Relaxed point defects in AlIn4As3Se3 (Pmm2)

Each is one defect in a periodic cell, named by the atoms that it adds and removes. Nearby atoms may have rearranged, and its site needn't be the most stable one. Unless it was free, the lattice is the bulk crystal's, which may come from another functional.

One Se vacancy (Al5As15In20Se14, charge +2), relaxed in r2SCAN:
54
Lattice="8.3545 0 -5.9408 0 12.4955 0 4.1773 0 11.8816" pbc="T T T"
In 8.349 8.215 -5.938
Se 6.272 4.385 -4.275
Se 6.279 8.1 -4.274
In 6.185 2.085 -3.036
In 6.19 10.403 -3.039
As 8.35 1.977 -1.523
Se 4.608 6.247 -1.514
As 8.356 10.51 -1.528
As 4.16 2.038 -1.402
As 4.164 10.455 -1.404
Al 4.195 -0.001 -0.046
In 4.169 4.268 0.003
In 4.167 8.225 0.003
Al 8.361 12.491 -0.046
In 8.356 3.717 0.359
In 8.36 8.781 0.367
As 2.114 -0.001 1.305
As 6.279 0.001 1.312
As 10.428 0.001 1.325
Se 6.266 4.344 1.725
Se 2.095 4.387 1.66
Se 10.432 4.355 1.737
Se 2.097 8.105 1.661
Se 10.44 8.14 1.742
Se 6.264 8.153 1.727
In 2.16 2.088 2.902
In 2.168 10.405 2.903
In 6.252 2.017 3.03
In 10.453 2.022 3.035
In 6.259 10.479 3.029
In 10.454 10.474 3.034
Se 3.779 6.243 4.436
Se 8.235 6.244 4.381
As 4.155 2.033 4.578
As 8.349 2.032 4.582
As 4.163 10.454 4.579
As 8.353 10.454 4.586
In 12.523 4.274 5.945
Al 4.172 12.492 5.939
Al 8.353 12.492 5.934
In 4.195 4.274 5.978
In 8.341 4.287 5.974
In 4.202 8.21 5.98
In 8.344 8.198 5.978
As 10.452 12.493 7.249
As 6.262 0 7.262
Se 6.253 4.385 7.636
Se 6.257 8.105 7.641
In 6.252 2.072 8.883
In 6.255 10.421 8.881
Se 4.306 6.244 10.305
As 4.199 2.027 10.503
As 4.201 10.462 10.502
Al 4.194 12.492 11.864

One Se vacancy (Al5As15In20Se14, charge -2), relaxed in r2SCAN:
54
Lattice="8.3545 0 -5.9408 0 12.4955 0 4.1773 0 11.8816" pbc="T T T"
In 8.36 4.235 -5.89
In 8.364 8.256 -5.904
Se 6.272 8.163 -4.26
Se 6.272 4.323 -4.238
In 6.334 2.013 -2.932
In 6.321 10.463 -2.942
Se 4.395 6.243 -1.459
As 4.191 2.036 -1.387
As 4.187 10.453 -1.387
As 8.363 2.081 -1.325
As 8.339 10.342 -1.317
In 8.286 4.724 -0.292
In 8.406 7.751 -0.169
Al 8.36 12.465 -0.134
Al 0.028 0.005 0.001
Al 4.192 12.49 -0.021
In 4.216 4.242 0.115
In 4.222 8.245 0.114
As 10.427 0.003 1.309
As 2.114 12.485 1.329
As 6.283 12.493 1.301
Se 2.069 4.318 1.703
Se 10.438 4.338 1.698
Se 2.071 8.164 1.698
Se 6.248 8.163 1.739
Se 6.21 4.365 1.771
Se 10.514 8.149 1.797
In 6.25 2.074 2.926
In 10.434 2.081 2.926
In 6.235 10.432 2.947
In 10.439 10.441 2.943
In 2.051 2.015 3.023
In 2.029 10.461 3.026
Se 8.309 6.24 4.427
As 8.346 2.023 4.529
Se 3.954 6.259 4.485
As 8.342 10.478 4.535
As 4.187 2.023 4.564
As 4.163 10.474 4.571
Al 4.165 0.003 5.937
Al 8.356 0.004 5.91
In 4.12 4.24 6.027
In 8.364 4.237 5.981
In 4.13 8.26 6.045
In 8.363 8.251 5.967
As 10.443 12.494 7.247
As 6.273 0.004 7.271
Se 6.277 4.352 7.624
Se 6.291 8.151 7.626
In 6.275 2.068 8.923
In 6.274 10.436 8.922
Se 4.227 6.24 10.385
As 4.17 2.016 10.489
As 4.175 10.489 10.496

One Se vacancy (Al5As15In20Se14, charge -1, atomic moments summing to 0.6 μB), relaxed in r2SCAN:
54
Lattice="8.3545 0 -5.9408 0 12.4955 0 4.1773 0 11.8816" pbc="T T T"
In 8.352 4.245 -5.91
In 8.359 8.242 -5.916
Se 6.269 4.34 -4.253
Se 6.276 8.146 -4.258
In 6.314 2.046 -2.935
In 6.315 10.435 -2.938
Se 4.451 6.242 -1.478
As 4.178 2.039 -1.386
As 4.181 10.453 -1.386
As 8.355 2.142 -1.314
As 8.353 10.336 -1.312
In 8.339 4.713 -0.106
In 8.361 7.776 -0.083
Al 8.359 12.488 -0.088
Al 0.015 12.494 -0.01
Al 4.174 12.494 -0.017
In 4.205 4.251 0.094
In 4.212 8.237 0.089
As 10.439 0 1.3
As 2.092 12.491 1.342
As 6.274 12.494 1.3
Se 2.07 4.341 1.688
Se 6.244 4.362 1.74
Se 10.455 4.357 1.724
Se 6.25 8.138 1.737
Se 10.468 8.142 1.737
Se 2.076 8.152 1.685
In 6.265 2.066 2.94
In 10.426 2.069 2.932
In 6.266 10.429 2.945
In 10.428 10.433 2.94
In 2.049 2.05 3.01
In 2.049 10.437 3.012
Se 8.296 6.241 4.416
As 8.351 2.018 4.544
Se 3.891 6.25 4.461
As 4.183 2.029 4.55
As 4.183 10.464 4.553
As 8.352 10.472 4.551
Al 4.182 0 5.918
Al 8.368 -0.001 5.929
In 4.137 4.247 6.012
In 8.356 4.246 5.975
In 4.145 8.246 6.017
In 8.361 8.239 5.973
As 6.274 0.002 7.267
As 10.456 12.49 7.277
Se 6.27 4.355 7.622
Se 6.277 8.14 7.625
In 6.266 2.066 8.915
In 6.269 10.432 8.914
Se 4.256 6.241 10.357
As 4.162 2.018 10.482
As 4.167 10.475 10.484

One As vacancy (Al5As14In20Se15, charge -3), relaxed in r2SCAN:
54
Lattice="8.3545 0 -5.9408 0 12.4955 0 4.1773 0 11.8816" pbc="T T T"
In 8.356 4.275 -5.856
Se 6.291 8.249 -4.231
In 6.36 10.589 -2.973
In 6.821 2.458 -2.78
As 4.383 2.065 -1.432
Se 8.298 5.94 -1.372
Se 4.076 6.157 -1.401
As 4.228 10.476 -1.392
As 8.397 10.561 -1.298
Al 8.601 0.46 -0.188
In 8.335 8.121 -0.088
Al 4.24 0.045 -0.032
In 8.113 3.596 -0.029
In 4.175 8.227 0.047
Al 0.03 12.486 0.004
In 0.033 8.225 0.058
In 4.058 4.153 0.211
As 6.397 0.071 1.213
As 2.137 12.479 1.303
As 10.523 12.486 1.366
Se 10.338 4.286 1.647
Se 10.452 8.138 1.634
Se 2.1 8.101 1.73
Se 6.271 8.174 1.676
Se 1.952 4.076 1.825
Se 6.161 4.358 1.8
In 6.305 10.511 2.886
In 6.099 2.035 2.971
In 10.501 2.071 2.985
In 2.068 10.439 2.964
In 10.449 10.404 2.951
In 1.384 1.651 3.333
Se 8.323 6.33 4.366
As 3.942 1.985 4.492
As 8.308 2.01 4.486
Se 4.238 6.222 4.452
As 4.219 10.491 4.522
As 8.369 10.507 4.553
Al 4.22 0.034 5.932
In 8.297 4.266 5.866
Al 8.454 0.046 5.953
In 4.058 4.178 5.974
In 4.203 8.253 5.956
In 8.383 8.276 5.983
As 6.334 0.032 7.263
As 10.511 0.207 7.333
Se 10.34 4.524 7.473
Se 6.226 4.319 7.561
Se 6.292 8.182 7.636
In 6.396 2.084 8.95
In 6.3 10.478 8.927
Se 4.199 6.253 10.357
As 4.246 2.039 10.504
As 4.184 10.453 10.49

One As vacancy (Al5As14In20Se15, charge +1), relaxed in r2SCAN:
54
Lattice="8.3545 0 -5.9408 0 12.4955 0 4.1773 0 11.8816" pbc="T T T"
In 8.343 8.219 -5.919
Se 6.336 4.323 -4.267
Se 6.273 8.133 -4.246
In 6.193 10.467 -3.052
In 6.808 2.076 -2.921
As 4.464 2.019 -1.478
Se 4.265 6.206 -1.534
Se 8.372 6.197 -1.452
As 8.354 10.512 -1.525
As 4.152 10.454 -1.406
Al 4.181 0.025 -0.076
In 4.142 4.198 0.003
In 4.142 8.203 0.008
In 8.347 8.335 -0.031
Al 8.341 12.154 0.223
In 8.325 4.806 0.613
As 10.447 0.018 1.347
As 2.095 0.067 1.294
As 6.228 0.016 1.35
Se 6.281 8.18 1.632
Se 10.407 8.166 1.636
Se 2.062 4.318 1.667
Se 2.078 8.133 1.689
Se 10.54 4.35 1.832
Se 6.113 4.361 1.843
In 2.158 10.467 2.87
In 1.541 2.072 3.012
In 6.269 10.41 3.009
In 10.429 10.404 2.994
In 6.109 2.033 3.071
In 10.437 2.027 3.068
Se 4.138 6.219 4.403
Se 8.433 6.21 4.421
As 3.865 2.005 4.504
As 8.283 2.021 4.57
As 4.162 10.443 4.558
As 8.358 10.453 4.582
Al 4.157 0.005 5.89
Al 8.364 0.005 5.944
In 4.168 4.213 5.945
In 8.385 4.24 6.02
In 4.193 8.193 5.975
In 8.358 8.198 5.982
As 6.257 0.011 7.24
As 10.487 0.063 7.25
Se 6.258 4.331 7.604
Se 6.268 8.109 7.624
In 6.416 2.057 8.905
In 6.256 10.421 8.861
Se 4.266 6.276 10.296
As 4.268 2.022 10.469
As 4.185 10.438 10.456
Al 4.202 12.46 11.822
In 4.195 4.295 11.863

One As vacancy (Al5As14In20Se15, charge -1), relaxed in r2SCAN:
54
Lattice="8.3545 0 -5.9408 0 12.4955 0 4.1773 0 11.8816" pbc="T T T"
In 8.367 8.259 -5.887
Se 6.302 4.372 -4.323
Se 6.318 8.192 -4.186
In 6.857 2.111 -3.043
In 6.327 10.524 -2.943
As 4.525 2.039 -1.495
Se 4.131 6.258 -1.504
Se 8.314 5.815 -1.355
As 4.182 10.493 -1.401
As 8.356 10.663 -1.267
In 8.334 8.068 -0.055
Al 4.222 0.053 -0.048
In 4.263 4.224 0.024
In 0.044 4.334 -0.011
In 4.136 8.258 0.048
Al 8.337 0.426 0.163
In 8.315 3.55 0.155
As 2.108 0.035 1.278
As 6.224 0.027 1.406
As 10.452 0.017 1.401
Se 2.121 4.373 1.62
Se 10.42 8.117 1.637
Se 6.257 8.144 1.652
Se 2.066 8.199 1.743
Se 6.246 4.327 1.769
Se 10.391 4.322 1.768
In 1.517 2.108 2.885
In 6.274 10.41 2.986
In 10.407 10.386 2.953
In 2.047 10.529 2.998
In 6.008 2.079 3.059
In 10.511 2.067 3.056
Se 4.247 6.216 4.443
As 3.789 2.028 4.518
As 8.275 2.017 4.513
Se 8.423 6.262 4.451
As 8.358 10.442 4.584
As 4.172 10.474 4.565
Al 4.123 0.036 5.922
Al 8.364 0.019 5.914
In 4.052 4.22 6.008
In 8.353 4.225 5.965
In 4.192 8.226 5.975
In 8.394 8.221 6.045
As 6.264 0.041 7.235
As 10.479 0.038 7.228
Se 6.242 4.313 7.583
Se 6.274 8.154 7.647
In 6.455 2.071 8.924
In 6.279 10.467 8.88
Se 4.17 6.322 10.31
As 4.173 10.452 10.439
As 4.31 2.049 10.503
Al 4.208 12.467 11.821

One As vacancy (Al5As14In20Se15, charge -2, atomic moments summing to 0.5 μB), relaxed in r2SCAN:
54
Lattice="8.3545 0 -5.9408 0 12.4955 0 4.1773 0 11.8816" pbc="T T T"
Se 6.274 4.382 -4.343
Se 6.309 8.209 -4.199
In 6.866 2.15 -2.986
In 6.353 10.536 -2.931
As 4.519 2.05 -1.473
Se 4.123 6.261 -1.488
Se 8.294 5.708 -1.356
As 4.19 10.501 -1.398
As 8.362 10.632 -1.244
In 8.332 8.026 -0.174
Al 4.232 0.055 -0.028
Al 8.375 0.498 -0.014
In 0.047 4.327 0.016
In 8.289 3.515 0.145
In 4.26 4.233 0.057
In 0.023 8.27 0.062
In 4.161 8.267 0.062
As 2.114 0.039 1.297
As 6.276 0.034 1.355
As 10.431 0.011 1.376
Se 2.117 4.332 1.648
Se 10.411 8.113 1.63
Se 6.267 8.141 1.653
Se 2.077 8.202 1.74
Se 6.228 4.335 1.804
Se 10.392 4.322 1.782
In 6.274 10.423 2.946
In 10.407 10.387 2.93
In 1.487 2.062 2.974
In 6.008 2.056 3.033
In 10.516 2.051 3.034
In 2.03 10.527 3.017
Se 8.394 6.274 4.438
As 3.804 2.024 4.529
As 8.277 2.006 4.498
Se 4.25 6.221 4.467
As 4.182 10.482 4.557
As 8.356 10.456 4.569
Al 4.117 0.03 5.935
Al 8.376 0.021 5.92
In 8.348 4.222 5.938
In 4.039 4.218 6.023
In 4.17 8.243 5.988
In 8.39 8.238 6.029
As 6.271 0.044 7.244
As 10.483 0.067 7.252
Se 6.247 4.314 7.578
Se 6.276 8.166 7.643
In 6.458 2.078 8.933
In 6.28 10.471 8.895
Se 4.168 6.317 10.334
As 4.166 10.465 10.448
As 4.307 2.049 10.507
Al 4.213 12.477 11.843

One Al vacancy (Al4As15In20Se15, charge -3), loosely relaxed in r2SCAN:
54
Lattice="8.3545 0 -5.9408 0 12.4955 0 4.1773 0 11.8816" pbc="T T T"
Se 6.282 4.327 -4.251
Se 6.282 8.17 -4.254
In 6.215 1.95 -3.058
In 6.217 10.548 -3.062
Se 4.236 6.243 -1.49
Se 8.367 6.249 -1.499
As 4.176 2.007 -1.392
As 8.348 2.003 -1.45
As 4.176 10.488 -1.396
As 8.348 10.493 -1.45
Al 8.393 0.001 -0.028
In 4.149 4.22 0.042
In 8.358 4.206 0.009
In 4.145 8.272 0.033
In 8.354 8.292 0.011
Al 4.152 -0.001 0.059
As 1.975 12.49 1.161
As 6.304 0.003 1.326
As 10.453 0.006 1.353
Se 2.07 4.327 1.684
Se 6.272 4.323 1.678
Se 10.431 4.324 1.681
Se 2.07 8.164 1.679
Se 6.266 8.178 1.675
Se 10.428 8.187 1.682
In 2.105 1.956 2.871
In 2.108 10.532 2.872
In 6.278 2.043 3
In 6.276 10.457 2.999
In 10.563 2.057 3.064
In 10.564 10.452 3.068
Se 4.168 6.249 4.448
As 4.156 2.022 4.55
Se 8.326 6.248 4.46
As 8.366 2.01 4.564
As 4.156 10.474 4.554
As 8.364 10.492 4.564
Al 4.186 0.002 5.957
Al 8.377 0.003 6.032
In 4.186 4.241 6.001
In 8.374 4.229 6.005
In 4.185 8.255 6.004
In 8.373 8.269 6.002
As 10.577 0.003 7.097
As 6.248 0.008 7.313
Se 6.267 4.328 7.643
Se 6.268 8.182 7.644
In 6.139 2.053 9.025
In 6.139 10.457 9.022
Se 4.193 6.243 10.361
As 4.163 1.773 10.703
As 4.165 10.725 10.707
In 4.169 4.155 11.817
In 4.168 8.337 11.812

One In vacancy (Al5As15In19Se15, charge -3), relaxed in r2SCAN:
54
Lattice="8.3545 0 -5.9408 0 12.4955 0 4.1773 0 11.8816" pbc="T T T"
Se 6.285 4.299 -4.262
Se 6.273 8.177 -4.232
In 6.277 10.481 -2.937
In 6.416 2.038 -2.848
As 8.685 1.992 -1.562
Se 4.239 6.241 -1.503
Se 8.39 6.2 -1.472
As 4.217 2.033 -1.385
As 4.166 10.489 -1.362
As 8.375 10.476 -1.369
Al 8.333 0.1 -0.064
In 8.326 4.076 -0.012
In 4.148 8.235 0.043
In 8.337 8.223 0.028
Al 0.105 0.019 0.052
Al 4.079 0.028 0.056
In 0.123 4.268 0.107
In 4.074 4.256 0.109
In 0.024 8.235 0.051
As 6.251 0.03 1.319
As 10.438 0 1.319
As 2.087 0.274 1.472
Se 2.092 4.186 1.721
Se 6.263 4.301 1.672
Se 10.429 4.323 1.679
Se 2.086 8.181 1.726
Se 6.252 8.169 1.7
Se 10.438 8.172 1.7
In 2.079 10.584 2.88
In 10.436 2.052 2.974
In 6.238 10.479 2.967
In 10.448 10.471 2.98
In 6.077 2.047 3.059
As 3.826 1.982 4.379
As 8.306 2.01 4.528
Se 4.214 6.201 4.46
Se 8.357 6.231 4.463
As 4.149 10.471 4.559
As 8.345 10.467 4.562
Al 8.377 0.011 5.947
Al 4.177 0.088 5.867
In 4.145 4.08 5.91
In 8.375 4.205 6.01
In 4.168 8.221 5.965
In 8.363 8.238 6.002
As 6.264 0.007 7.258
As 10.469 0.021 7.273
Se 6.242 4.308 7.601
Se 6.261 8.165 7.642
In 6.29 2.05 8.944
In 6.264 10.459 8.925
Se 4.113 6.248 10.377
As 4.17 2.035 10.501
As 4.18 10.483 10.52

One interstitial Se atom (Al5As15In20Se16, charge -2), relaxed in r2SCAN:
56
Lattice="8.3545 0 -5.9408 0 12.4955 0 4.1773 0 11.8816" pbc="T T T"
Se 6.131 8.109 -4.323
Se 6.373 4.208 -4.136
In 6.248 1.957 -2.932
In 6.151 10.342 -2.941
Se 8.563 6.253 -1.507
As 4.145 1.884 -1.378
As 8.354 1.98 -1.379
Se 5.027 6.049 -1.376
As 4.055 10.311 -1.353
As 8.25 10.424 -1.351
In 3.655 7.898 -0.198
In 4.231 4.117 0.033
In 8.345 4.238 0.012
Al 4.123 12.364 0.006
Al 8.312 12.459 -0.003
In 8.195 8.182 0.099
As 6.228 12.461 1.34
As 10.429 12.486 1.3
As 2.042 12.456 1.354
Se 10.464 4.253 1.612
Se 6.044 8.167 1.577
Se 6.305 4.245 1.723
Se 2.137 4.302 1.657
Se 10.352 8.164 1.701
Se 1.898 8.191 1.809
In 6.196 10.349 2.929
In 2.096 2.039 2.976
In 6.326 1.995 3.025
In 10.461 2.028 2.983
In 2.004 10.432 3.039
In 10.398 10.455 2.955
Se 3.869 6.198 4.429
Se 7.452 6.4 4.473
As 8.291 10.559 4.502
As 4.194 2.024 4.551
As 8.41 2.113 4.603
As 4.131 10.461 4.56
Se 10.869 5.813 4.669
In 8.74 4.546 5.761
Al 8.345 0.055 5.931
In 12.387 8.049 5.863
In 8.248 8.323 5.892
Al 4.171 12.491 5.911
Al 12.498 12.469 5.93
In 4.29 4.262 6.001
In 4.078 8.208 5.955
As 6.244 0.013 7.259
As 10.412 12.413 7.289
Se 6.403 4.313 7.552
Se 6.175 8.252 7.563
In 6.265 2.093 8.875
In 6.167 10.473 8.927
As 4.203 2.018 10.5
As 4.086 10.426 10.521
Se 5.746 6.593 10.571
In 4.245 4.365 11.822

One interstitial Se atom (Al5As15In20Se16, charge -1, atomic moments summing to 0.7 μB), relaxed in r2SCAN:
56
Lattice="8.3545 0 -5.9408 0 12.4955 0 4.1773 0 11.8816" pbc="T T T"
Se 6.132 8.115 -4.335
Se 6.394 4.22 -4.17
In 6.14 10.341 -2.958
In 6.251 1.966 -2.947
Se 8.549 6.217 -1.478
As 4.152 1.905 -1.39
As 8.36 1.967 -1.394
Se 5.051 6.087 -1.428
As 4.055 10.325 -1.359
As 8.244 10.422 -1.373
In 3.742 7.937 -0.144
In 4.255 4.132 0.026
Al 4.122 12.382 0
Al 8.312 12.45 -0.008
In 8.37 4.174 0.053
In 8.204 8.215 0.099
As 2.045 12.467 1.349
As 6.226 12.467 1.333
As 10.422 12.468 1.302
Se 2.149 4.3 1.634
Se 10.473 4.267 1.646
Se 6.053 8.148 1.589
Se 6.312 4.261 1.721
Se 10.334 8.151 1.708
Se 1.904 8.182 1.782
In 6.186 10.362 2.925
In 6.319 1.999 3.021
In 10.461 2.009 2.975
In 2.106 2.054 2.964
In 1.997 10.431 3.014
In 10.391 10.444 2.972
Se 3.864 6.229 4.455
Se 7.409 6.345 4.497
As 4.118 10.473 4.547
As 8.276 10.534 4.508
As 4.193 2.026 4.553
As 8.41 2.106 4.593
Se 10.842 5.934 4.667
In 8.701 4.505 5.817
In 12.405 8.029 5.833
Al 4.167 -0.001 5.918
Al 8.344 0.045 5.928
In 8.216 8.311 5.921
Al 12.498 12.469 5.934
In 4.28 4.241 6.02
In 4.059 8.266 5.992
As 6.245 0.011 7.255
As 10.411 12.418 7.283
Se 6.399 4.321 7.563
Se 6.154 8.231 7.591
In 6.266 2.086 8.875
In 6.164 10.479 8.927
As 4.2 2.021 10.49
As 4.089 10.414 10.522
Se 5.79 6.486 10.586
In 4.245 4.386 11.764

One interstitial As atom (Al5As16In20Se15, charge +1), loosely relaxed in r2SCAN:
56
Lattice="8.3545 0 -5.9408 0 12.4955 0 4.1773 0 11.8816" pbc="T T T"
Al 8.335 12.484 -5.915
Se 6.19 4.347 -4.358
Se 6.189 8.128 -4.362
In 6.252 2.069 -3.001
In 6.255 10.401 -2.994
As 7.106 6.24 -1.704
As 4.17 2.013 -1.403
As 8.32 2.038 -1.399
As 8.321 10.436 -1.39
As 4.168 10.464 -1.402
Se 4.629 6.238 -1.345
In 8.27 4.353 -0.088
In 8.272 8.117 -0.082
Al 4.163 12.487 -0.014
Al 8.325 12.488 -0.03
In 4.226 4.11 0.174
In 4.224 8.364 0.174
As 2.083 12.482 1.338
As 6.236 12.487 1.321
As 10.392 12.493 1.34
Se 2.072 4.343 1.664
Se 2.065 8.136 1.656
Se 6.27 4.309 1.784
Se 10.321 4.315 1.76
Se 6.266 8.174 1.785
Se 10.32 8.165 1.759
In 6.24 2.009 3.003
In 10.389 2.037 3.005
In 2.059 2.051 2.982
In 2.057 10.421 2.989
In 6.232 10.471 3.004
In 10.38 10.453 2.996
Se 7.678 6.233 4.469
As 4.137 2.016 4.579
As 8.307 1.987 4.584
Se 4.182 6.234 4.557
As 4.135 10.452 4.587
As 8.302 10.49 4.582
Se 1.707 6.232 4.726
In 12.512 4.244 5.935
In 12.506 8.237 5.927
In 8.225 8.25 5.948
In 8.222 4.223 5.957
Al 4.124 12.484 5.957
Al 8.318 12.486 5.979
In 4.093 4.126 6.171
In 4.101 8.34 6.178
As 6.221 12.486 7.293
As 10.417 12.481 7.283
Se 6.218 4.325 7.721
Se 6.23 8.147 7.722
In 6.218 2.02 8.959
In 6.217 10.452 8.957
Se 4.354 6.237 10.327
As 4.13 1.995 10.52
As 4.123 10.483 10.509

One interstitial As atom (Al5As16In20Se15, charge +3), loosely relaxed in r2SCAN:
56
Lattice="8.3545 0 -5.9408 0 12.4955 0 4.1773 0 11.8816" pbc="T T T"
Se 6.286 4.236 -4.307
Se 6.281 8.232 -4.309
In 6.253 1.985 -2.878
In 6.324 10.46 -2.826
In 6.42 6.234 -2.532
As 8.412 1.949 -1.39
As 4.158 1.961 -1.354
Se 8.624 6.123 -1.403
Se 4.075 6.225 -1.431
As 4.186 10.431 -1.341
As 8.409 10.377 -1.284
In 4.28 4.102 0.123
In 0.211 4.254 0.077
In 0.167 8.217 0.059
In 8.413 8.158 0.146
Al 4.195 12.44 0.064
Al 8.41 12.405 0.07
Al 0.054 12.45 0.072
In 4.244 8.322 0.205
As 8.385 2.842 0.895
As 2.12 12.448 1.419
As 6.285 12.456 1.377
As 10.491 12.45 1.441
Se 10.246 4.243 1.635
Se 6.496 4.266 1.622
Se 2.242 4.376 1.793
Se 6.316 8.048 1.781
Se 10.485 8.044 1.784
Se 2.154 8.083 1.787
In 2.199 2.045 3
In 10.471 10.348 3.037
In 6.296 10.395 3.02
In 6.258 1.967 3.109
In 10.507 2.003 3.144
In 2.135 10.391 3.073
Se 4.124 6.207 4.442
Se 8.532 6.211 4.433
As 4.226 10.403 4.626
As 8.378 10.446 4.605
As 4.184 1.968 4.668
As 8.369 1.991 4.665
In 8.216 8.201 5.945
In 4.124 4.227 5.994
In 8.17 4.262 5.971
In 4.183 8.18 6.043
Al 4.2 12.412 6.018
Al 8.382 12.447 6.021
As 6.293 12.438 7.33
As 10.491 12.453 7.343
Se 6.177 4.355 7.702
Se 6.273 8.061 7.699
In 6.253 2.021 8.918
In 6.277 10.377 8.951
Se 4.34 6.218 10.392
As 4.256 2.005 10.609
As 4.21 10.438 10.554

One interstitial As atom (Al5As16In20Se15, charge -1), loosely relaxed in r2SCAN:
56
Lattice="8.3545 0 -5.9408 0 12.4955 0 4.1773 0 11.8816" pbc="T T T"
Se 6.408 4.306 -4.154
Se 6.411 8.173 -4.162
In 6.406 2.018 -2.913
In 6.409 10.459 -2.916
Se 3.822 6.226 -1.486
As 4.296 2 -1.366
As 8.513 2.011 -1.363
Se 7.752 6.216 -1.411
As 8.512 10.444 -1.359
As 4.289 10.472 -1.38
In 4.32 4.249 0.027
In 8.588 4.281 0.027
In 4.313 8.221 0.007
In 8.589 8.162 0.014
Al 0.136 12.479 0.013
Al 4.324 12.479 0.014
Al 8.526 12.478 0.011
In 0.107 4.236 0.08
In 0.106 8.234 0.068
As 2.232 12.474 1.342
As 6.423 12.477 1.333
As 10.584 12.484 1.373
Se 6.415 4.251 1.628
Se 6.409 8.215 1.602
Se 2.205 4.329 1.686
Se 10.625 4.264 1.686
Se 2.205 8.138 1.668
Se 10.621 8.204 1.68
In 2.224 2.044 2.975
In 6.395 2.024 2.994
In 10.534 2.05 3.017
In 2.225 10.411 2.982
In 6.389 10.432 2.989
In 10.52 10.417 3.009
Se 6.055 6.239 4.442
As 8.517 6.236 4.386
As 4.306 2.043 4.565
As 8.459 2.024 4.616
As 4.308 10.428 4.57
As 8.453 10.451 4.615
Se 2.868 6.244 4.738
In 4.423 4.424 5.795
In 4.429 8.052 5.802
Al 4.298 12.487 5.939
Al 8.474 12.486 5.95
In 8.504 4.267 6.074
In 8.508 8.209 6.072
As 6.38 12.49 7.286
As 10.575 12.486 7.289
Se 6.367 4.319 7.68
Se 6.372 8.154 7.68
In 6.375 2.044 8.935
In 6.366 10.435 8.926
Se 3.795 6.23 10.445
As 4.291 2.01 10.526
As 4.28 10.458 10.515

One interstitial As atom (Al5As16In20Se15, charge -3), relaxed in r2SCAN:
56
Lattice="8.3545 0 -5.9408 0 12.4955 0 4.1773 0 11.8816" pbc="T T T"
In 8.38 8.233 -5.842
Se 6.406 8.184 -4.141
Se 6.429 4.401 -3.969
In 6.257 2.046 -2.971
In 6.301 10.473 -2.951
Se 8.69 6.148 -1.502
Se 4.428 6.189 -1.49
As 8.393 1.927 -1.423
As 4.17 1.995 -1.383
As 8.407 10.401 -1.408
As 4.152 10.468 -1.434
In 8.344 4.142 0.027
In 4.185 8.236 -0.019
In 8.416 8.154 0.009
Al 8.418 12.413 -0.04
Al 4.179 12.462 -0.029
In 4.083 4.214 0.109
As 2.081 0.001 1.304
As 10.49 12.253 1.28
As 6.31 12.409 1.26
Se 1.956 4.253 1.514
Se 10.586 8.104 1.521
Se 10.486 4.089 1.57
Se 6.289 8.127 1.587
Se 6.273 4.225 1.66
Se 2.178 8.12 1.701
In 10.418 1.759 2.943
In 2.123 2.133 2.899
In 2.126 10.433 2.915
In 6.413 10.387 2.948
In 6.387 1.919 2.973
In 10.421 10.256 3.061
Se 8.725 7.084 3.81
As 8.745 4.719 4.273
Se 4.717 6.181 4.443
As 4.258 10.468 4.43
As 4.218 1.941 4.47
As 8.403 1.963 4.576
As 8.36 10.311 4.693
In 11.21 4.449 5.291
Al 8.345 12.437 5.849
In 4.225 4.156 5.916
In 4.263 8.257 5.85
Al 4.21 12.438 5.885
Al 12.471 0.055 5.961
In 8.321 7.95 6.213
In 8.207 5.238 6.853
As 10.395 0.001 7.283
As 6.265 0.056 7.253
Se 6.099 8.296 7.736
Se 5.942 4.338 7.918
In 6.172 10.558 8.936
In 6.172 2.022 9.017
Se 4.513 6.262 10.461
As 4.064 2.068 10.554
As 4.148 10.496 10.585

One interstitial As atom (Al5As16In20Se15, charge +2, atomic moments summing to 0.5 μB), loosely relaxed in r2SCAN:
56
Lattice="8.3545 0 -5.9408 0 12.4955 0 4.1773 0 11.8816" pbc="T T T"
Se 6.285 4.163 -4.293
Se 6.287 8.186 -4.312
In 6.342 1.921 -2.81
In 6.31 10.431 -2.848
In 6.369 6.179 -2.555
Se 4.029 6.19 -1.43
As 4.186 1.963 -1.341
As 8.443 1.981 -1.279
As 4.183 10.409 -1.339
As 8.405 10.388 -1.312
Se 8.504 6.016 -1.224
In 0.151 4.16 0.044
In 0.172 8.159 0.038
Al 0.06 12.411 0.067
Al 4.202 12.435 0.056
Al 8.413 12.43 0.058
In 4.181 4.085 0.202
In 8.389 8.214 0.163
In 4.227 8.283 0.197
As 8.411 3.699 0.657
As 2.129 12.423 1.403
As 10.489 12.433 1.41
As 6.298 12.458 1.359
Se 2.09 4.318 1.796
Se 10.646 4.329 1.818
Se 2.14 8.042 1.799
Se 6.301 8.081 1.788
Se 10.462 8.057 1.785
Se 6.08 4.411 1.905
In 2.145 1.992 3.045
In 6.282 2.033 2.994
In 10.499 2.018 3.026
In 6.279 10.431 3.031
In 10.469 10.369 3.034
In 2.141 10.375 3.05
Se 4.239 6.204 4.449
Se 8.617 6.183 4.442
As 4.223 1.944 4.621
As 8.384 1.962 4.576
As 4.212 10.393 4.635
As 8.375 10.426 4.606
In 8.23 4.196 5.939
In 8.2 8.167 5.933
In 4.223 4.191 5.984
In 4.166 8.158 6.048
Al 4.204 12.427 5.996
Al 8.387 12.451 5.992
As 6.303 12.439 7.316
As 10.486 12.434 7.334
Se 6.296 4.324 7.686
Se 6.269 8.051 7.702
In 6.285 2.008 8.936
In 6.28 10.376 8.936
Se 4.329 6.16 10.387
As 4.213 10.395 10.549
As 4.23 1.928 10.561
